Relaxed structures from a DFT study of S substituting for Si at the (111) twin boundary in MnP-type NiSi

They can include metastable forms and reference structures, such as a clean host or a free molecule. Learned potentials proposed many of the starting structures, and made any amorphous part.

A periodic cell (Ni120SSi119), relaxed in r2SCAN with the first 42 atoms held:
240
Lattice="10.3848 6.2326 0 -7.9396 6.2326 0 0 0 25.4229" pbc="T T T"
Ni 0.103 1.314 0
Ni -0.793 5.013 0
Ni 5.316 5.013 0
Ni -1.729 7.547 0
Ni 4.38 7.547 0
Ni 3.484 11.246 0
Si -4.029 7.242 1.133
Si 2.079 7.241 1.133
Si 8.188 7.241 1.133
Ni 2.18 2.553 1.3
Si -0.035 3.245 1.3
Si -2.482 4.264 1.333
Si 3.626 4.264 1.333
Ni 0.349 8.785 1.3
Ni 6.457 8.785 1.3
Si -1.867 9.478 1.3
Si 4.241 9.478 1.3
Si 1.794 10.497 1.333
Ni -4.705 5.041 1.553
Ni 1.403 5.041 1.553
Ni 7.512 5.041 1.553
Si -6.441 6.582 1.653
Si -0.333 6.581 1.653
Si 5.776 6.581 1.653
Si -6.441 6.582 23.769
Si -0.333 6.581 23.769
Si 5.776 6.581 23.769
Ni -4.705 5.041 23.87
Ni 1.403 5.041 23.87
Ni 7.512 5.041 23.87
Ni 2.18 2.553 24.123
Si -0.035 3.245 24.123
Si -2.482 4.264 24.09
Si 3.626 4.264 24.09
Ni 0.349 8.785 24.123
Ni 6.457 8.785 24.123
Si -1.867 9.478 24.123
Si 4.241 9.478 24.123
Si 1.794 10.497 24.09
Si -4.029 7.242 24.29
Si 2.079 7.241 24.29
Si 8.188 7.241 24.29
Ni -2.554 6.248 2.484
Ni 3.554 6.248 2.485
Ni 9.663 6.247 2.484
Ni -1.697 2.528 2.755
Ni -3.528 8.76 2.757
Ni 2.581 8.759 2.756
Si 2.137 2.177 3.501
Si 0.306 8.409 3.501
Si 6.416 8.408 3.502
Ni 0.426 3.696 3.669
Ni -1.405 9.929 3.671
Ni 4.704 9.929 3.667
Si -4.288 5.48 3.807
Si 1.819 5.481 3.807
Si 7.928 5.48 3.808
Si -1.825 4.498 3.887
Si 4.284 4.5 3.885
Si 2.454 10.731 3.884
Ni -6.521 6.242 3.998
Ni -0.414 6.243 4
Ni 5.697 6.242 3.998
Si -0.304 1.535 4.245
Si -2.134 7.77 4.248
Si 3.976 7.769 4.245
Ni -4.39 7.479 4.985
Ni 1.72 7.48 4.986
Ni 7.827 7.479 4.988
Ni -3.542 3.741 5.24
Ni 2.567 3.741 5.237
Ni 0.739 9.973 5.236
Si 4.581 9.668 5.95
Si 0.304 3.435 5.95
Si -1.519 9.67 5.957
Ni -1.4 4.966 6.171
Ni 4.711 4.967 6.173
Ni 2.874 11.197 6.171
Si -6.116 6.73 6.306
Si -0.004 6.731 6.308
Si 6.1 6.738 6.309
Si -3.653 5.733 6.392
Si 2.456 5.732 6.39
Si 8.56 5.73 6.393
Ni -0.432 1.265 6.533
Ni -2.26 7.5 6.538
Ni 3.846 7.501 6.532
Si -2.137 2.796 6.75
Si 3.974 2.798 6.735
Si 2.144 9.029 6.75
Ni 1.704 2.49 7.458
Ni -0.106 8.723 7.454
Ni 5.987 8.728 7.459
Ni -5.377 4.979 7.71
Ni 0.728 4.983 7.709
Ni 6.835 4.986 7.716
Si -1.52 4.696 8.461
Si 4.583 4.704 8.461
Si 2.748 10.925 8.459
Ni -3.239 6.225 8.708
Ni 2.853 6.229 8.704
Ni 8.963 6.212 8.709
Si -0.004 1.725 8.818
Si -1.81 7.973 8.825
Si 4.276 7.965 8.819
Si -5.48 6.977 8.863
Si 0.623 6.984 8.885
Si 6.737 6.991 8.885
Ni -2.249 2.536 9.035
Ni 3.877 2.526 8.988
Ni 2.018 8.772 9.039
Si -3.964 4.054 9.197
Si 2.146 4.057 9.181
Si 0.277 10.271 9.214
Ni -0.119 3.699 9.949
Ni 4.145 9.936 9.948
Ni 5.955 3.696 9.998
Ni -7.203 6.215 10.215
Ni -1.101 6.215 10.228
Ni 5.015 6.216 10.212
Si -3.322 5.84 11.047
Si 2.801 5.885 11.045
Si 8.902 5.883 11.052
Ni -5.054 7.404 11.114
Ni 1.075 7.41 11.137
Ni 7.163 7.43 11.145
Si 0.638 1.959 11.379
S 4.213 2.917 11.382
Si -1.79 2.989 11.407
Ni -4.009 3.668 11.402
Ni 2.098 3.675 11.404
Si -1.105 8.159 11.411
Si 4.932 8.193 11.375
Si 2.49 9.218 11.406
Ni 0.264 9.912 11.42
Si -5.748 5.21 11.585
Si 0.377 5.219 11.58
Si 6.504 5.26 11.578
Ni -1.042 1.216 12.716
Ni 4.131 4.847 12.735
Ni -1.927 4.922 12.712
Ni 3.244 7.443 12.709
Ni -2.901 7.471 12.687
Ni 2.341 11.142 12.712
Si 0.367 5.218 13.845
Si 6.472 5.2 13.845
Si -5.737 5.222 13.851
Si 0.656 1.952 14.043
Si -1.796 2.982 14.015
Ni -4.007 3.672 14.008
Ni 2.082 3.672 14.022
Si -1.194 8.2 14.031
Si 4.932 8.187 14.047
Si 2.488 9.21 14.011
Ni 0.275 9.899 14.029
Si 4.286 2.959 14.125
Si -3.32 5.886 14.35
Ni -5.064 7.405 14.325
Ni 1.042 7.413 14.254
Ni 7.15 7.41 14.261
Si 2.785 5.87 14.36
Si 8.888 5.872 14.371
Ni -7.216 6.209 15.211
Ni -1.106 6.209 15.2
Ni 5.01 6.205 15.212
Ni -0.128 3.695 15.469
Ni 5.984 3.697 15.493
Ni 4.147 9.926 15.466
Si -3.966 4.044 16.215
Si 2.15 4.035 16.226
Si 0.315 10.285 16.225
Ni -2.252 2.528 16.38
Ni 3.867 2.51 16.443
Ni 2.021 8.76 16.378
Si 0.632 6.974 16.519
Si 6.742 6.978 16.526
Si -0.002 1.728 16.607
Si -5.488 6.971 16.556
Si -1.823 7.945 16.596
Si 4.272 7.958 16.603
Ni -3.251 6.211 16.71
Ni 2.862 6.21 16.709
Ni 8.973 6.215 16.72
Si -1.523 4.688 16.957
Si 4.582 4.687 16.976
Si 2.756 10.917 16.963
Ni -5.373 4.971 17.711
Ni 0.734 4.977 17.705
Ni 6.842 4.982 17.71
Ni 1.712 2.485 17.97
Ni -0.12 8.718 17.954
Ni 5.99 8.718 17.957
Si -2.138 2.791 18.67
Si 3.972 2.8 18.707
Si 2.139 9.021 18.667
Ni -0.428 1.263 18.892
Ni -2.266 7.498 18.883
Ni 3.848 7.493 18.888
Si -3.655 5.729 19.032
Si 2.453 5.729 19.029
Si 8.564 5.731 19.033
Si -6.114 6.724 19.119
Si -0.007 6.728 19.105
Si 6.105 6.73 19.111
Ni -1.402 4.963 19.245
Ni 4.709 4.968 19.26
Ni 2.877 11.191 19.251
Si 0.303 3.435 19.47
Si -1.521 9.667 19.469
Si 4.583 9.659 19.468
Ni -3.542 3.738 20.182
Ni 2.56 3.743 20.193
Ni 0.736 9.971 20.181
Ni -4.391 7.474 20.443
Ni 1.716 7.477 20.431
Ni 7.826 7.479 20.436
Si -0.303 1.536 21.179
Si -2.136 7.768 21.175
Si 3.972 7.766 21.176
Ni -6.522 6.24 21.426
Ni -0.414 6.243 21.42
Ni 5.696 6.242 21.424
Si -1.824 4.498 21.533
Si 4.284 4.499 21.541
Si 2.451 10.729 21.536
Si -4.29 5.475 21.617
Si 1.816 5.483 21.618
Si 7.927 5.479 21.614
Ni 0.425 3.696 21.756
Ni -1.404 9.926 21.755
Ni 4.701 9.926 21.753
Si 2.135 2.175 21.924
Si 0.307 8.407 21.92
Si 6.413 8.408 21.922
Ni -1.698 2.528 22.667
Ni -3.528 8.759 22.668
Ni 2.579 8.758 22.667
Ni -2.554 6.246 22.937
Ni 3.554 6.247 22.939
Ni 9.662 6.246 22.937

A periodic cell (Ni120SSi119), relaxed in r2SCAN with the first 42 atoms held:
240
Lattice="10.3848 6.2326 0 -7.9396 6.2326 0 0 0 25.4229" pbc="T T T"
Ni 0.103 1.314 0
Ni -0.793 5.013 0
Ni 5.316 5.013 0
Ni -1.729 7.547 0
Ni 4.38 7.547 0
Ni 3.484 11.246 0
Si -4.029 7.242 1.133
Si 2.079 7.241 1.133
Si 8.188 7.241 1.133
Ni 2.18 2.553 1.3
Si -0.035 3.245 1.3
Si -2.482 4.264 1.333
Si 3.626 4.264 1.333
Ni 0.349 8.785 1.3
Ni 6.457 8.785 1.3
Si -1.867 9.478 1.3
Si 4.241 9.478 1.3
Si 1.794 10.497 1.333
Ni -4.705 5.041 1.553
Ni 1.403 5.041 1.553
Ni 7.512 5.041 1.553
Si -6.441 6.582 1.653
Si -0.333 6.581 1.653
Si 5.776 6.581 1.653
Si -6.441 6.582 23.769
Si -0.333 6.581 23.769
Si 5.776 6.581 23.769
Ni -4.705 5.041 23.87
Ni 1.403 5.041 23.87
Ni 7.512 5.041 23.87
Ni 2.18 2.553 24.123
Si -0.035 3.245 24.123
Si -2.482 4.264 24.09
Si 3.626 4.264 24.09
Ni 0.349 8.785 24.123
Ni 6.457 8.785 24.123
Si -1.867 9.478 24.123
Si 4.241 9.478 24.123
Si 1.794 10.497 24.09
Si -4.029 7.242 24.29
Si 2.079 7.241 24.29
Si 8.188 7.241 24.29
Ni -2.556 6.246 2.488
Ni 3.556 6.247 2.482
Ni 9.663 6.249 2.485
Ni -1.698 2.527 2.756
Ni -3.529 8.76 2.755
Ni 2.58 8.761 2.755
Si 2.136 2.179 3.504
Si 0.303 8.413 3.5
Si 6.411 8.414 3.502
Ni 0.423 3.696 3.67
Ni -1.409 9.932 3.668
Ni 4.696 9.932 3.676
Si -4.292 5.479 3.81
Si 1.817 5.481 3.803
Si 7.923 5.484 3.807
Si -1.83 4.496 3.89
Si 4.281 4.496 3.892
Si 2.447 10.732 3.888
Ni -6.524 6.246 4.007
Ni -0.416 6.241 3.999
Ni 5.69 6.244 4
Si -0.309 1.536 4.25
Si -2.134 7.771 4.243
Si 3.971 7.771 4.245
Ni -4.39 7.477 4.986
Ni 1.716 7.49 4.98
Ni 7.82 7.483 4.989
Ni -3.551 3.739 5.244
Ni 2.563 3.741 5.247
Ni 0.728 9.977 5.245
Si 0.302 3.431 5.95
Si -1.536 9.67 5.951
Si 4.58 9.669 5.961
Ni -1.4 4.962 6.175
Ni 4.693 4.969 6.185
Ni 2.876 11.202 6.177
Si -6.111 6.738 6.322
Si -0.01 6.741 6.309
Si 6.097 6.735 6.315
Si -3.657 5.73 6.396
Si 8.564 5.738 6.386
Si 2.44 5.756 6.357
Ni -0.434 1.27 6.545
Ni -2.255 7.489 6.528
Ni 3.843 7.5 6.537
Si 3.984 2.783 6.747
Si -2.145 2.799 6.752
Si 2.134 9.032 6.753
Ni 1.714 2.482 7.475
Ni -0.135 8.734 7.469
Ni 5.973 8.717 7.478
Ni -5.383 4.983 7.723
Ni 0.733 5.003 7.718
Ni 6.853 4.98 7.708
Si -1.546 4.69 8.464
Si 4.638 4.713 8.454
Si 2.748 10.927 8.465
Ni -3.261 6.218 8.715
Ni 2.856 6.19 8.734
Ni 8.958 6.211 8.71
Si -0.02 1.709 8.837
Si 4.254 7.946 8.829
Si -1.874 7.978 8.818
Si -5.491 6.963 8.918
Si 0.601 7.016 8.882
Si 6.725 6.973 8.906
Ni -2.258 2.527 9.035
Ni 2.015 8.77 9.04
Ni 3.831 2.55 9.052
S 2.098 4.061 9.14
Si -3.977 4.045 9.213
Si 0.301 10.284 9.213
Ni -0.146 3.698 9.974
Ni 5.957 3.703 9.971
Ni 4.138 9.925 9.956
Ni -7.231 6.207 10.245
Ni -1.113 6.216 10.209
Ni 4.98 6.2 10.238
Si -3.331 5.875 11.064
Si 2.784 5.931 11.115
Si 8.874 5.877 11.061
Ni 1.038 7.42 11.133
Ni -5.069 7.413 11.164
Ni 7.143 7.421 11.158
Ni 2.103 3.7 11.335
Si 0.664 1.97 11.405
Si -1.797 2.985 11.417
Si 4.312 2.966 11.441
Ni -4.014 3.672 11.415
Si -1.188 8.188 11.381
Si 4.919 8.195 11.388
Si 2.474 9.218 11.416
Ni 0.254 9.904 11.412
Si -5.746 5.212 11.586
Si 0.345 5.23 11.6
Si 6.474 5.223 11.589
Ni -1.038 1.215 12.711
Ni -1.95 4.913 12.723
Ni 4.166 4.913 12.708
Ni -2.872 7.442 12.725
Ni 3.235 7.473 12.744
Ni 2.335 11.151 12.711
Si -5.749 5.22 13.85
Si 0.349 5.241 13.853
Si 6.469 5.225 13.851
Si -1.798 2.983 14.016
Si 4.304 2.984 14.027
Ni -4.012 3.682 14.018
Ni 2.08 3.688 13.956
Si -1.181 8.201 14.049
Si 2.477 9.238 14.032
Ni 0.261 9.915 14.013
Si 0.647 1.958 14.055
Si 4.929 8.208 14.063
Ni -5.071 7.423 14.265
Ni 1.042 7.431 14.278
Ni 7.148 7.424 14.267
Si -3.337 5.882 14.379
Si 2.772 5.882 14.367
Si 8.886 5.884 14.37
Ni -7.216 6.212 15.211
Ni -1.114 6.222 15.213
Ni 4.996 6.217 15.204
Ni -0.134 3.704 15.464
Ni 5.972 3.704 15.473
Ni 4.146 9.941 15.486
Si 2.142 4.045 16.184
Si -3.965 4.055 16.222
Si 0.308 10.285 16.218
Ni -2.258 2.532 16.387
Ni 3.859 2.529 16.394
Ni 2.022 8.77 16.395
Si -5.477 6.982 16.524
Si 0.629 6.984 16.529
Si 6.733 6.981 16.523
Si -0.008 1.733 16.602
Si -1.834 7.967 16.61
Si 4.268 7.963 16.607
Ni -3.246 6.22 16.724
Ni 2.858 6.213 16.711
Ni 8.965 6.22 16.718
Si -1.524 4.69 16.965
Si 4.578 4.69 16.963
Si 2.748 10.928 16.971
Ni -5.378 4.986 17.708
Ni 0.735 4.979 17.693
Ni 6.837 4.983 17.705
Ni 1.713 2.492 17.947
Ni -0.117 8.723 17.963
Ni 5.987 8.722 17.958
Si -2.138 2.794 18.673
Si 3.971 2.794 18.677
Si 2.141 9.03 18.679
Ni -0.43 1.265 18.886
Ni -2.261 7.497 18.891
Ni 3.845 7.496 18.889
Si -3.655 5.732 19.035
Si 2.452 5.729 19.026
Si 8.56 5.731 19.031
Si -6.113 6.736 19.108
Si -0.004 6.727 19.106
Si 6.101 6.731 19.109
Ni -1.398 4.964 19.251
Ni 4.707 4.965 19.25
Ni 2.878 11.201 19.256
Si 0.31 3.435 19.461
Si -1.524 9.669 19.469
Si 4.583 9.668 19.468
Ni -3.542 3.74 20.183
Ni 2.565 3.74 20.181
Ni 0.735 9.974 20.186
Ni -4.39 7.479 20.437
Ni 1.716 7.477 20.433
Ni 7.824 7.479 20.433
Si -0.304 1.537 21.174
Si -2.135 7.77 21.177
Si 3.972 7.769 21.176
Ni -6.521 6.244 21.422
Ni -0.413 6.242 21.421
Ni 5.694 6.242 21.422
Si -1.825 4.499 21.536
Si 4.283 4.498 21.535
Si 2.453 10.733 21.538
Si -4.29 5.48 21.615
Si 1.818 5.48 21.614
Si 7.926 5.482 21.616
Ni 0.424 3.696 21.75
Ni -1.406 9.929 21.755
Ni 4.702 9.928 21.755
Si 2.136 2.178 21.921
Si 0.305 8.408 21.921
Si 6.414 8.408 21.921
Ni -1.697 2.527 22.667
Ni -3.528 8.76 22.668
Ni 2.579 8.76 22.667
Ni -2.554 6.247 22.937
Ni 3.553 6.247 22.936
Ni 9.663 6.248 22.937

A slab (Ni120SSi119), relaxed in r2SCAN with the first 42 atoms held:
240
Lattice="10.3848 6.2326 0 -7.9396 6.2326 0 0 0 37.08" pbc="T T F"
Si -6.46 6.604 17.323
Si -0.352 6.603 17.323
Si 5.756 6.603 17.323
Ni -4.723 5.061 17.432
Ni 1.385 5.062 17.432
Ni 7.494 5.061 17.432
Si -2.501 4.282 17.643
Si 3.607 4.282 17.643
Si 1.776 10.515 17.643
Ni 2.162 2.571 17.686
Si -0.055 3.265 17.675
Ni 0.33 8.804 17.686
Ni 6.438 8.804 17.686
Si -1.886 9.498 17.675
Si 4.222 9.498 17.675
Si -4.05 7.264 17.844
Si 2.059 7.263 17.844
Si 8.167 7.263 17.844
Ni 0.085 1.333 18.978
Ni -0.811 5.036 18.977
Ni 5.298 5.035 18.977
Ni -1.746 7.565 18.978
Ni 4.362 7.565 18.978
Ni 3.466 11.268 18.977
Si -4.04 7.27 20.108
Si 2.068 7.269 20.108
Si 8.176 7.269 20.108
Ni 2.168 2.575 20.275
Si -0.048 3.268 20.272
Si -2.494 4.283 20.309
Si 3.614 4.283 20.309
Ni 0.337 8.808 20.275
Ni 6.445 8.808 20.275
Si -1.879 9.5 20.272
Si 4.229 9.5 20.272
Si 1.783 10.516 20.309
Ni -4.713 5.064 20.511
Ni 1.395 5.064 20.511
Ni 7.504 5.064 20.511
Si -6.449 6.605 20.629
Si -0.341 6.605 20.629
Si 5.767 6.605 20.629
Ni -1.091 0.965 6.435
S 3.662 2.535 6.364
Ni 3.342 7.223 6.53
Ni -1.69 4.836 6.84
Ni 2.525 11.198 6.82
Si -5.696 5.14 7.179
Si 6.542 5.173 7.232
Si 0.478 5.265 7.19
Ni 4.447 4.298 7.263
Si 2.567 9.077 7.449
Si 0.542 1.859 7.547
Si -1.849 2.77 7.457
Si -0.88 8.206 7.534
Ni -3.955 3.637 7.607
Ni 2.05 3.552 7.55
Si 4.976 8.191 7.566
Ni 0.422 9.923 7.613
Ni -5.25 7.324 7.74
Ni 7.084 7.334 7.826
Si -3.389 5.788 7.927
Ni 1.151 7.338 7.886
Si 2.831 5.695 7.999
Ni -2.953 7.954 7.952
Si 8.839 5.853 8.082
Ni -1.063 6.239 8.737
Ni -7.163 6.191 8.838
Ni 5.033 6.181 8.772
Ni -0.157 3.679 8.898
Ni 4.169 9.941 8.993
Ni 6.101 3.737 9.059
Si 2.096 3.995 9.762
Si -3.99 4.056 9.789
Si 0.311 10.274 9.82
Ni -2.273 2.528 9.893
Ni 2.036 8.757 9.927
Ni 3.854 2.526 10.021
Si -0.01 1.753 10.137
Si -5.476 6.994 10.077
Si 0.61 6.978 10.097
Si 6.729 6.966 10.088
Si 4.275 7.95 10.117
Si -1.827 7.982 10.132
Ni -3.253 6.238 10.259
Ni 2.844 6.2 10.276
Ni 8.983 6.224 10.341
Si -1.51 4.696 10.456
Si 4.6 4.674 10.481
Si 2.758 10.892 10.512
Ni -5.392 5.001 11.266
Ni 0.723 4.976 11.269
Ni 6.839 4.998 11.306
Ni 1.693 2.496 11.524
Ni -0.14 8.731 11.53
Ni 5.963 8.731 11.508
Si -2.159 2.81 12.189
Si 3.957 2.824 12.248
Si 2.115 9.041 12.215
Ni -0.438 1.29 12.447
Ni -2.277 7.523 12.435
Ni 3.829 7.517 12.437
Si -3.668 5.756 12.573
Si 2.434 5.751 12.588
Si 8.547 5.762 12.621
Si -6.127 6.742 12.667
Si -0.026 6.734 12.658
Si 6.083 6.752 12.665
Ni -1.423 4.972 12.782
Ni 4.682 4.99 12.8
Ni 2.854 11.212 12.804
Si 0.286 3.448 13.023
Si -1.547 9.688 13.036
Si 4.563 9.682 13.014
Ni -3.558 3.758 13.722
Ni 2.547 3.761 13.744
Ni 0.718 9.992 13.743
Ni -4.407 7.499 13.996
Ni 1.696 7.501 13.981
Ni 7.804 7.513 13.989
Si -0.32 1.56 14.733
Si -2.151 7.79 14.728
Si 3.951 7.787 14.728
Ni -6.541 6.263 14.979
Ni -0.434 6.261 14.977
Ni 5.675 6.269 14.98
Si -1.845 4.517 15.077
Si 4.268 4.522 15.089
Si 2.432 10.754 15.092
Si -4.309 5.496 15.168
Si 1.8 5.506 15.174
Si 7.906 5.509 15.175
Ni 0.406 3.722 15.308
Ni -1.42 9.952 15.318
Ni 4.68 9.953 15.3
Si 2.117 2.199 15.481
Si 0.288 8.427 15.478
Si 6.392 8.437 15.479
Ni -1.718 2.549 16.218
Ni -3.548 8.78 16.219
Ni 2.56 8.78 16.218
Ni -2.577 6.265 16.486
Ni 3.538 6.268 16.498
Ni 9.645 6.269 16.497
Ni -2.56 6.27 21.451
Ni 3.548 6.27 21.451
Ni 9.656 6.27 21.451
Ni -1.707 2.551 21.734
Ni -3.538 8.784 21.734
Ni 2.569 8.784 21.734
Si 2.128 2.2 22.477
Si 0.296 8.432 22.477
Si 6.404 8.432 22.477
Ni 0.418 3.721 22.634
Ni -1.413 9.954 22.634
Ni 4.694 9.954 22.634
Si -4.299 5.506 22.773
Si 1.809 5.506 22.773
Si 7.917 5.506 22.773
Si -1.832 4.523 22.87
Si 4.276 4.523 22.87
Si 2.445 10.756 22.87
Ni -6.535 6.266 22.978
Ni -0.427 6.266 22.979
Ni 5.681 6.266 22.979
Si -0.311 1.56 23.217
Si -2.143 7.793 23.217
Si 3.965 7.793 23.217
Ni -4.397 7.505 23.961
Ni 1.711 7.505 23.961
Ni 7.819 7.505 23.961
Ni -3.55 3.761 24.211
Ni 2.557 3.761 24.211
Ni 0.727 9.994 24.21
Si 0.297 3.451 24.923
Si -1.534 9.684 24.923
Si 4.574 9.683 24.923
Ni -1.417 4.988 25.172
Ni 4.691 4.988 25.171
Ni 2.86 11.221 25.172
Si -3.661 5.759 25.341
Si 2.447 5.759 25.341
Si 8.555 5.759 25.341
Si -6.113 6.742 25.293
Si -0.005 6.742 25.293
Si 6.103 6.742 25.293
Ni -0.422 1.29 25.507
Ni -2.254 7.523 25.507
Ni 3.854 7.523 25.507
Si -2.145 2.816 25.723
Si 3.963 2.816 25.722
Si 2.132 9.048 25.722
Ni 1.708 2.498 26.434
Ni -0.124 8.731 26.434
Ni 5.984 8.73 26.434
Ni -5.367 4.978 26.662
Ni 0.741 4.978 26.663
Ni 6.849 4.978 26.663
Si -1.504 4.681 27.48
Si 4.604 4.681 27.48
Si 2.773 10.913 27.48
Ni -3.214 6.213 27.618
Ni 2.894 6.213 27.619
Ni 9.002 6.213 27.618
Si 0.031 1.729 27.831
Si -1.8 7.962 27.831
Si 4.308 7.962 27.831
Si -5.476 6.952 27.867
Si 0.633 6.952 27.867
Si 6.741 6.952 27.867
Ni -2.243 2.5 27.986
Ni 3.865 2.5 27.985
Ni 2.034 8.732 27.985
Si -3.956 4.055 28.172
Si 2.153 4.055 28.172
Si 0.321 10.287 28.172
Ni -0.108 3.716 28.952
Ni 6 3.716 28.952
Ni 4.168 9.948 28.952
Ni -7.188 6.203 29.25
Ni -1.079 6.203 29.25
Ni 5.029 6.203 29.25
Si -3.225 5.888 30.006
Si 2.883 5.888 30.006
Si 8.991 5.888 30.006
Ni -5.086 7.359 30.094
Ni 1.022 7.359 30.094
Ni 7.13 7.359 30.094
Si -1.767 2.76 30.347
Si 4.341 2.76 30.346
Ni -3.909 3.617 30.337
Ni 2.199 3.616 30.338
Si 2.51 8.993 30.346
Ni 0.368 9.849 30.337
Si 0.616 1.974 30.392
Si -1.215 8.207 30.392
Si 4.893 8.207 30.392
Si -5.509 5.211 30.598
Si 0.599 5.211 30.598
Si 6.707 5.211 30.598
